Relaxed crystal structures

YMnZr2N4 (R3m), relaxed in r2SCAN:
{"group": "R3m", "cell": {"a": 3.301, "c": 32.646}, "sites": [["Y", "3a", 0, 0, 0.7112], ["Zr", "3a", 0, 0, 0.1293], ["Zr", "3a", 0, 0, 0.5472], ["Mn", "3a", 0, 0, 0.3038], ["N", "3a", 0, 0, 0.0012], ["N", "3a", 0, 0, 0.4242], ["N", "3a", 0, 0, 0.8365], ["N", "3a", 0, 0, 0.2426]]}

Zr2CrMn2Pd13 (P-62m), relaxed in r2SCAN:
{"group": "P-62m", "cell": {"a": 4.899, "c": 13.37}, "sites": [["Cr", "1a", 0, 0, 0], ["Mn", "2c", "1/3", "2/3", 0], ["Pd", "6i", 0.3383, 0, 0.1593], ["Zr", "2e", 0, 0, 0.3335], ["Pd", "4h", "1/3", "2/3", 0.3296], ["Pd", "3g", 0.6558, 0, 0.5]]}
